Relaxed crystal structures

ZrOTe (P4/nmm), relaxed in HSE06:
{"group": "P4/nmm", "origin": 2, "cell": {"a": 3.64, "c": 9.514}, "sites": [["Zr", "2c", 0.25, 0.25, 0.1251], ["O", "2a", 0.75, 0.25, 0], ["Te", "2c", 0.25, 0.25, 0.7]]}

HgTeO4 (C2/c), relaxed in r2SCAN:
{"group": "C2/c", "cell": {"a": 11.278, "b": 6.267, "c": 5.131, "beta": 99.01}, "sites": [["Hg", "4c", 0.25, 0.25, 0], ["Te", "4e", 0, 0.1426, 0.25], ["O", "8f", 0.1098, 0.3495, 0.1757], ["O", "8f", 0.0941, 0.0879, 0.6015]]}
